Relaxed point defects in MgMoO4 (C2/m)

Each is one defect in a periodic cell, named by the atoms that it adds and removes. Nearby atoms may have rearranged, and its site needn't be the most stable one. Unless it was free, the lattice is the bulk crystal's, which may come from another functional.

One interstitial Mg atom (Mg17Mo16O64, atomic moments summing to 1.8 μB), loosely relaxed in r2SCAN:
97
Lattice="-8.2762 0 -6.6548 2.0125 -9.2765 -6.7479 -2.0125 -9.2765 6.7479" pbc="T T T"
O -6.482 -10.701 -11.341
O -6.416 -7.873 -11.333
Mg -4.906 -9.312 -11.007
Mo -7.259 -6.96 -10.031
O -6.068 -12.582 -9.267
O -6.037 -5.952 -9.32
O -5.478 -9.312 -9.065
Mo -5.291 -9.325 -7.321
O -4.501 -13.891 -6.963
O 0.636 -9.274 -6.963
O -4.451 -4.611 -7.033
O -4.433 -10.765 -6.879
O -4.453 -7.879 -6.849
Mg -3.094 -12.263 -6.699
Mg -8.246 -7.651 -6.711
Mg -3.177 -6.285 -6.728
Mg -8.249 -16.875 -6.593
O -1.826 -7.815 -6.564
O -6.964 -12.443 -6.485
O -1.799 -10.714 -6.525
O -6.949 -15.317 -6.421
O -6.898 -9.358 -6.423
O -6.8 -2.923 -6.397
O -6.858 -6.18 -6.345
Mo -6.099 -4.504 -6.15
Mo -0.976 -9.25 -6.083
Mo -6.094 -13.867 -6.022
O -3.357 -15.333 -4.688
O -3.281 -12.496 -4.65
O -8.321 -7.875 -4.683
O -3.308 -6.084 -4.653
O -8.528 -10.747 -4.634
O -3.343 -3.276 -4.646
Mg -6.933 -6.524 -4.377
Mg -1.808 -13.939 -4.317
O -5.889 -13.814 -4.277
Mg -6.977 -9.423 -4.281
O -0.805 -9.221 -4.337
O -6.068 -4.738 -4.285
Mg -1.78 -4.66 -4.311
O -5.376 -17.234 -4.061
O -0.242 -12.625 -4.101
O -5.348 -10.597 -4.06
O -0.237 -6.004 -4.103
O -5.481 -7.851 -3.992
O -5.363 -1.348 -4.038
Mo 0.977 -11.623 -3.375
Mo -4.146 -16.241 -3.343
Mo -4.115 -11.588 -3.333
Mo -4.107 -6.93 -3.295
Mo -4.121 -2.326 -3.33
O -8.055 -6.103 -2.796
O -2.847 -1.342 -2.662
O -2.903 -17.216 -2.623
O -2.889 -10.597 -2.609
O -2.904 -7.936 -2.575
O -8.044 -12.565 -2.506
O -2.383 -13.988 -2.371
Mg -1.344 -9.274 -2.391
O -2.374 -4.721 -2.368
Mg -6.472 -13.891 -2.347
O -7.57 -9.412 -2.342
Mg -6.537 -4.576 -2.324
O 0.136 -10.708 -2.07
O 0.203 -7.879 -2.057
O -4.982 -15.341 -2.027
O -4.913 -12.464 -1.983
O -4.954 -6.014 -2.006
O -4.942 -3.217 -1.997
Mo -2.182 -13.95 -0.624
Mo -7.325 -9.273 -0.601
Mo -2.149 -4.67 -0.623
O -1.376 -9.266 -0.278
O -6.524 -7.768 -0.276
O -1.338 -12.492 -0.213
O -1.285 -6.107 -0.188
O -1.26 -3.233 -0.224
O -1.325 -15.372 -0.132
O -6.339 -10.616 -0.119
Mg -0.047 -10.951 -0.03
Mg -5.162 -6.298 0.033
Mg -0.012 -1.63 0.008
Mg -5.106 -12.228 0.074
O -3.857 -7.847 0.205
O -3.773 -13.924 0.308
O -3.757 -4.65 0.284
O -8.894 -9.277 0.369
O -3.721 -10.732 0.528
Mo -2.917 -9.203 0.749
O -2.578 -8.908 2.494
O -2.363 -6.051 2.543
O -2.254 -12.618 2.724
Mo -1.245 -7.127 3.318
Mo -1.02 -11.612 3.41
Mg -3.364 -9.248 4.389
O -1.878 -10.684 4.691
O -1.851 -7.865 4.848

One interstitial Mg atom (Mg17Mo16O64, charge -2, atomic moments summing to 1.8 μB), loosely relaxed in r2SCAN:
97
Lattice="-8.2762 0 -6.6548 2.0125 -9.2765 -6.7479 -2.0125 -9.2765 6.7479" pbc="T T T"
O -6.434 -10.705 -11.37
O -6.417 -7.829 -11.334
Mg -4.919 -9.31 -11.05
Mo -7.109 -11.661 -10.001
O -5.747 -12.383 -9.181
O -6.088 -6.02 -9.232
O -5.564 -9.339 -9.094
Mo -5.32 -9.279 -7.351
O 0.572 -9.312 -6.966
O -4.555 -7.767 -6.968
O -4.494 -4.622 -7.011
O -4.498 -13.925 -6.942
O -4.383 -10.66 -6.881
O -7.004 -15.318 -6.704
Mg -3.169 -6.287 -6.743
Mg -8.276 -16.939 -6.622
Mg -3.097 -12.282 -6.64
O -1.897 -7.877 -6.567
O -6.914 -12.455 -6.433
O -6.908 -9.307 -6.431
O -7.013 -3.152 -6.443
O -1.818 -10.748 -6.262
Mo -6.118 -13.96 -6.077
Mo -0.984 -9.251 -6.016
O -7.164 -5.876 -5.933
Mo -6.013 -4.494 -5.922
O -3.237 -3.167 -4.755
O -3.475 -12.508 -4.661
O -8.467 -7.882 -4.704
O -3.296 -6.067 -4.741
O -3.279 -15.367 -4.601
O -8.444 -10.7 -4.607
Mg -1.798 -4.644 -4.382
Mg -1.549 -14.21 -4.263
O -6.011 -14.134 -4.331
Mg -6.944 -9.181 -4.262
O -0.695 -9.061 -4.288
O 0.295 -12.975 -4.228
O -5.61 -4.306 -4.165
O -0.236 -5.994 -4.084
O -5.416 -17.24 -4.041
O -5.45 -10.553 -4.013
O -5.283 -7.883 -4.021
O -5.39 -1.38 -4.008
Mo -4.181 -11.552 -3.35
Mo -4.162 -2.427 -3.367
Mo -4.159 -16.279 -3.329
Mo 0.973 -6.997 -3.349
Mo -4.048 -6.889 -3.304
Mo -9.064 -7.291 -3.017
O -7.948 -5.826 -2.948
O -2.878 -10.602 -2.683
O -2.928 -1.423 -2.657
O -2.956 -17.297 -2.604
O -8.062 -12.636 -2.644
O -2.83 -7.909 -2.595
O -2.432 -4.867 -2.506
Mg -6.528 -13.955 -2.357
O -2.239 -13.89 -2.386
Mg -1.326 -9.312 -2.385
O -7.67 -8.835 -2.408
Mg -6.401 -4.642 -2.33
O -4.969 -12.531 -2.066
O 0.086 -10.867 -2.104
O -4.954 -15.341 -2.013
O 0.163 -7.876 -1.976
O -4.935 -6.067 -1.955
O -4.827 -3.247 -1.885
Mo -2.266 -4.53 -0.752
Mo -2.145 -13.935 -0.629
Mo -7.303 -9.165 -0.581
O -6.626 -10.799 -0.422
O -1.476 -3.003 -0.366
O -1.38 -9.335 -0.267
O -1.358 -15.401 -0.137
O -1.295 -12.51 -0.111
O -6.496 -7.681 -0.068
Mg -5.216 -12.194 -0.047
Mg 0.003 -10.957 -0.006
Mg -0.063 -7.587 0.006
O -1.331 -5.946 -0.038
Mg 0.007 -1.624 -0.02
O -3.911 -10.647 0.083
Mg -5.1 -6.266 0.09
O -3.769 -13.919 0.223
O -3.777 -7.807 0.319
O -8.949 -9.252 0.401
O -3.769 -4.634 0.434
Mo -2.977 -9.302 0.667
Mg -0.623 -5.381 1.794
O -2.824 -9.493 2.405
O -2.282 -12.587 2.621
O -2.131 -6.257 2.757
Mo -1.024 -11.62 3.337
Mg -3.41 -9.349 4.355
O -1.791 -10.714 4.684
O -1.985 -7.98 4.816

One interstitial Mg atom (Mg17Mo16O64, charge -1, atomic moments summing to 0.9 μB), loosely relaxed in r2SCAN:
97
Lattice="-8.2762 0 -6.6548 2.0125 -9.2765 -6.7479 -2.0125 -9.2765 6.7479" pbc="T T T"
O -6.476 -10.723 -11.339
O -6.406 -7.887 -11.342
Mg -4.905 -9.333 -11.013
Mo -7.231 -6.964 -10.031
O -6.001 -5.958 -9.332
O -6.067 -12.584 -9.237
O -5.486 -9.358 -9.08
Mo -5.297 -9.341 -7.333
O 0.643 -9.296 -6.965
O -4.449 -4.607 -7.039
O -4.521 -13.874 -6.937
O -4.437 -10.774 -6.869
O -4.442 -7.897 -6.918
Mg -3.098 -12.27 -6.696
Mg -8.247 -7.635 -6.705
Mg -3.181 -6.299 -6.7
Mg -8.244 -16.884 -6.601
O -1.806 -7.835 -6.597
O -6.983 -12.439 -6.465
O -1.801 -10.727 -6.519
O -6.959 -15.311 -6.398
O -6.901 -9.354 -6.432
O -6.865 -6.164 -6.355
O -6.782 -2.903 -6.44
Mo -6.103 -4.496 -6.154
Mo -0.971 -9.264 -6.085
Mo -6.105 -13.858 -6.005
O -3.374 -15.333 -4.694
O -8.336 -7.85 -4.695
O -3.244 -6.14 -4.711
O -3.343 -3.283 -4.65
O -3.278 -12.48 -4.643
O -8.525 -10.727 -4.63
Mg -6.942 -6.5 -4.37
Mg -1.817 -13.932 -4.329
O -5.883 -13.805 -4.263
Mg -6.949 -9.354 -4.272
O -0.783 -9.222 -4.341
O -6.124 -4.681 -4.295
Mg -1.819 -4.725 -4.317
O -0.242 -12.627 -4.071
O -5.365 -10.599 -4.06
O -5.548 -7.819 -4.056
O -0.205 -6.003 -4.094
O -5.39 -17.234 -4.048
O -5.353 -1.351 -4.038
Mo 0.984 -11.624 -3.354
Mo -4.15 -16.244 -3.345
Mo -4.117 -11.566 -3.329
Mo -4.089 -6.962 -3.278
Mo -4.119 -2.34 -3.328
O -8.084 -6.075 -2.8
O -2.841 -1.358 -2.659
O -2.901 -17.226 -2.639
O -2.898 -10.563 -2.608
O -8.046 -12.576 -2.536
O -2.735 -7.807 -2.489
O -2.38 -14.001 -2.379
Mg -1.356 -9.222 -2.389
O -2.374 -4.661 -2.362
Mg -6.457 -13.883 -2.332
O -7.574 -9.416 -2.332
Mg -6.52 -4.62 -2.315
O 0.131 -10.692 -2.069
O -4.967 -15.34 -2.021
O -4.905 -12.453 -1.978
O 0.257 -7.88 -2.046
O -5.042 -6.06 -1.962
O -4.949 -3.214 -1.99
Mo -2.17 -13.948 -0.632
Mo -7.33 -9.286 -0.593
Mo -2.164 -4.667 -0.623
O -1.37 -9.262 -0.266
O -1.328 -12.484 -0.236
O -6.562 -7.779 -0.231
O -1.291 -6.1 -0.2
O -1.26 -3.244 -0.194
O -1.315 -15.371 -0.136
O -6.317 -10.611 -0.115
Mg -0.049 -10.93 -0.027
Mg -5.174 -6.311 0.009
Mg -0.011 -1.647 0.004
Mg -5.103 -12.238 0.078
O -3.891 -7.878 0.238
O -3.755 -13.917 0.287
O -3.772 -4.642 0.292
O -8.903 -9.293 0.372
O -3.712 -10.744 0.526
Mo -2.916 -9.213 0.75
O -2.599 -8.928 2.494
O -2.386 -6.041 2.52
O -2.258 -12.634 2.699
Mo -1.266 -7.112 3.308
Mo -1.027 -11.623 3.388
Mg -3.362 -9.261 4.394
O -1.883 -10.704 4.679
O -1.855 -7.879 4.849

One interstitial Mg atom (Mg17Mo16O64, charge +1, atomic moments summing to 0.9 μB), loosely relaxed in r2SCAN:
97
Lattice="-8.2762 0 -6.6548 2.0125 -9.2765 -6.7479 -2.0125 -9.2765 6.7479" pbc="T T T"
O -6.457 -10.691 -11.331
O -6.406 -7.857 -11.323
Mg -4.893 -9.288 -10.993
Mo -7.242 -6.947 -10.014
O -6.042 -12.581 -9.273
O -6.023 -5.949 -9.283
O -5.461 -9.286 -9.046
Mo -5.281 -9.294 -7.303
O -4.482 -13.88 -6.954
O 0.655 -9.255 -6.964
O -4.437 -4.617 -6.978
O -4.423 -10.729 -6.851
O -4.459 -7.838 -6.826
Mg -3.088 -12.239 -6.68
Mg -8.246 -7.626 -6.721
Mg -3.129 -6.294 -6.712
Mg -8.245 -16.859 -6.585
O -6.95 -12.448 -6.463
O -1.781 -10.707 -6.54
O -1.808 -7.813 -6.526
O -6.92 -15.324 -6.448
O -6.897 -9.324 -6.405
O -6.894 -3.013 -6.412
O -6.908 -6.1 -6.325
Mo -0.957 -9.255 -6.072
Mo -6.051 -4.492 -6.115
Mo -6.078 -13.875 -6.014
O -3.325 -15.322 -4.662
O -8.328 -7.853 -4.673
O -3.276 -12.473 -4.632
O -8.515 -10.726 -4.614
O -3.289 -6.078 -4.627
O -3.341 -3.267 -4.644
Mg -6.909 -6.515 -4.364
Mg -1.808 -13.911 -4.295
O -5.875 -13.85 -4.27
Mg -6.953 -9.429 -4.27
O -0.783 -9.267 -4.327
O -6.002 -4.744 -4.27
Mg -1.762 -4.65 -4.293
O -0.216 -12.626 -4.091
O -0.215 -5.988 -4.086
O -5.371 -17.206 -4.049
O -5.331 -10.582 -4.015
O -5.466 -7.836 -3.996
O -5.341 -1.327 -4.048
Mo 0.999 -11.615 -3.367
Mo -4.138 -16.225 -3.325
Mo -4.099 -11.582 -3.298
Mo -4.09 -6.93 -3.281
Mo -4.102 -2.303 -3.329
Mo -9.281 -11.611 -3.234
O -8.075 -6.062 -2.793
O -2.816 -1.334 -2.67
O -2.902 -17.212 -2.607
O -2.873 -10.605 -2.556
O -2.905 -7.956 -2.572
O -8.021 -12.556 -2.497
Mg -1.321 -9.286 -2.39
O -2.375 -4.727 -2.357
O -2.366 -13.961 -2.35
Mg -6.457 -13.894 -2.343
O -7.561 -9.304 -2.337
Mg -6.485 -4.526 -2.295
O 0.164 -10.706 -2.053
O 0.201 -7.872 -2.052
O -4.967 -15.328 -2.001
O -4.91 -12.474 -1.963
O -4.94 -6.01 -1.998
O -4.923 -3.185 -1.987
Mo -2.167 -13.925 -0.603
Mo -7.308 -9.26 -0.591
Mo -2.154 -4.655 -0.613
O -1.371 -9.249 -0.252
O -1.338 -12.459 -0.188
O -6.368 -10.653 -0.157
O -6.479 -7.783 -0.216
O -1.282 -3.207 -0.225
O -1.299 -15.343 -0.121
O -1.296 -6.093 -0.148
Mg -0.014 -10.952 -0.014
Mg -0.025 -1.609 0.014
Mg -5.072 -12.207 0.083
Mg -5.15 -6.276 0.062
O -3.823 -7.83 0.213
O -3.762 -13.911 0.326
O -3.755 -4.638 0.304
O -8.884 -9.269 0.363
O -3.745 -10.673 0.552
Mo -2.896 -9.179 0.762
O -2.561 -8.89 2.504
O -2.35 -6.052 2.624
O -2.248 -12.604 2.735
Mo -1.19 -7.107 3.324
Mg -3.362 -9.239 4.402
O -1.846 -10.663 4.698
O -1.849 -7.831 4.822

One interstitial Mg atom (Mg33Mo32O128, charge +2), loosely relaxed in r2SCAN:
193
Lattice="-4.0249 0 13.4957 8.2762 9.2765 6.6548 -8.2762 9.2765 -6.6548" pbc="T T T"
Mg -6.936 9.291 -4.261
O -5.376 7.937 -4.015
O -5.375 10.615 -4.047
O -7.524 9.279 -2.324
O -4.931 6.081 -1.969
O -4.951 12.502 -2.005
Mo -2.187 4.618 -0.637
Mo -7.3 9.28 -0.585
Mo -2.155 13.907 -0.616
O -1.394 9.291 -0.272
O -1.325 3.187 -0.194
O -1.349 6.076 -0.222
O -6.394 7.854 -0.169
O -6.463 10.736 -0.159
O -1.305 12.454 -0.162
O -1.262 15.333 -0.187
Mg -5.162 12.275 0.03
Mg -0.028 16.946 -0.005
Mg -5.095 6.339 0.099
O -3.815 10.72 0.221
O -3.779 4.633 0.297
O -8.899 9.261 0.337
O -3.759 13.923 0.289
O -3.768 7.886 0.561
Mo -2.901 9.368 0.761
O -0.083 10.711 1.942
O -0.191 1.402 2.035
O -0.269 7.829 2.005
O -0.181 17.104 2.047
O -5.364 6.007 2.09
O -5.331 12.493 2.075
Mg 1.353 11.999 2.302
O 2.383 4.652 2.359
Mg 1.309 9.082 2.361
O 2.292 13.812 2.376
Mg -3.859 13.937 2.428
Mg -3.807 4.598 2.453
Mg -8.941 9.278 2.483
O -2.539 9.671 2.506
O -2.256 3.278 2.644
O 2.938 7.97 2.619
O 2.79 10.714 2.629
O -2.237 15.19 2.641
O -2.284 5.948 2.703
O -7.375 7.943 2.696
O -7.404 10.624 2.698
O -2.36 12.489 2.651
Mo -1.2 11.421 3.312
Mo -1.009 2.307 3.365
Mo -1.032 6.93 3.384
Mo -6.14 6.957 3.408
Mo -6.162 11.601 3.411
Mo -1.016 16.195 3.362
O 0.18 12.454 3.841
O 0.231 3.301 4.067
O 0.241 5.987 4.086
O -4.854 7.923 4.07
O -4.927 10.606 4.128
O 0.224 15.203 4.089
Mg 1.79 4.627 4.296
O 0.666 9.328 4.262
O -4.405 4.608 4.386
O -9.526 9.276 4.43
Mg -3.4 9.278 4.391
O -4.378 13.912 4.378
Mg 1.813 14.052 4.409
O 3.335 6.053 4.643
O 3.326 12.527 4.633
O -1.833 1.407 4.696
O -6.963 6.066 4.747
O -1.849 7.879 4.681
O -6.977 12.506 4.738
O -1.835 17.107 4.674
O -1.891 10.742 4.786
Mo 0.926 9.306 6.015
Mo -4.191 4.63 6.126
Mo -4.184 13.924 6.125
Mo -9.326 9.276 6.174
O 1.764 4.653 6.433
O 1.807 7.873 6.42
O 6.902 9.28 6.397
O 1.79 10.752 6.43
O 1.78 13.921 6.444
O -3.337 6.081 6.543
O -3.371 9.297 6.509
O -3.338 3.191 6.57
O -8.468 7.83 6.617
O -8.474 10.72 6.605
O -3.331 12.487 6.591
O -3.326 15.365 6.562
Mg -2.001 1.66 6.741
Mg 3.116 6.314 6.682
Mg -2.017 7.618 6.75
Mg 3.125 12.256 6.723
Mg -2.006 16.896 6.741
Mg -7.094 6.347 6.782
Mg -2.02 10.967 6.811
Mg -7.161 12.267 6.786
O -0.692 3.207 6.918
O -0.689 6.098 6.916
O 4.451 7.832 6.866
O 4.435 10.721 6.858
O -0.678 12.492 6.855
O -0.672 15.372 6.907
O -5.81 7.856 6.965
O -0.639 9.298 6.983
O -5.828 10.746 6.973
O -5.784 13.921 7.044
O -5.801 4.635 7.054
O -10.927 9.273 7.097
Mo 5.294 9.28 7.309
Mo 0.16 4.65 7.357
Mo -4.975 9.308 7.417
Mo 0.163 13.923 7.35
O 2.94 6.068 8.721
O 2.941 12.487 8.743
O -2.198 1.41 8.785
O -7.385 6.041 8.831
O -2.191 7.881 8.792
O -2.148 10.724 8.819
O -7.331 12.501 8.836
O -2.174 17.115 8.797
O 0.36 4.649 9.1
Mg -0.649 9.272 9.141
O 5.488 9.269 9.051
O 0.329 13.898 9.095
Mg -5.783 4.652 9.183
O -4.77 9.308 9.157
Mg -5.799 13.912 9.182
O 0.888 7.946 9.341
O 0.887 10.616 9.344
O -4.271 3.294 9.404
O -4.27 5.997 9.396
O -4.232 12.588 9.41
O -4.244 15.247 9.423
Mo -3.019 2.316 10.114
Mo -3.021 6.971 10.111
Mo 2.121 6.963 10.064
Mo -2.996 11.614 10.132
Mo 2.118 11.593 10.076
Mo -3 16.227 10.13
Mo -8.139 6.976 10.181
Mo -8.157 11.598 10.161
O -1.781 3.303 10.822
O -1.786 5.988 10.828
O 3.367 7.936 10.779
O 3.352 10.612 10.795
O -6.89 7.939 10.898
O -6.914 10.616 10.878
O -1.787 12.594 10.905
O -1.767 15.247 10.874
Mg -0.231 4.644 11.042
Mg 4.913 9.276 11.001
Mg -0.208 13.925 11.016
O -6.431 4.587 11.108
Mg -5.37 9.29 11.071
O -1.216 9.3 11.097
O -6.371 13.899 11.139
O -3.841 1.415 11.448
O 1.297 6.064 11.393
O -3.847 7.878 11.437
O -3.839 10.688 11.432
O 1.276 12.495 11.403
O -3.824 17.131 11.459
Mo -1.041 9.284 12.84
O 4.905 9.265 13.144
O -0.25 4.648 13.191
O -0.24 13.938 13.195
O -0.176 7.853 13.28
O -0.238 10.751 13.328
Mg 1.129 6.291 13.44
Mg -4.06 10.888 13.389
Mg 1.167 12.221 13.422
Mg -4.014 1.662 13.494
Mg -4.04 7.576 13.451
O 2.46 7.812 13.633
O 2.437 10.693 13.634
O -2.7 3.196 13.682
O -2.709 6.087 13.676
O -2.663 9.248 13.733
O -2.639 15.444 13.68
O -2.701 12.51 13.789
Mo -1.849 4.642 14.113
Mo 3.309 9.255 14.07
Mo -1.801 14.012 14.078
O 0.956 6.056 15.5
O 0.93 12.484 15.515
O 3.503 9.256 15.816
Mo 0.145 6.957 16.827
Mo 0.157 11.601 16.854
O 1.392 7.924 17.547
O 1.343 10.571 17.546
Mg 2.951 9.251 17.757
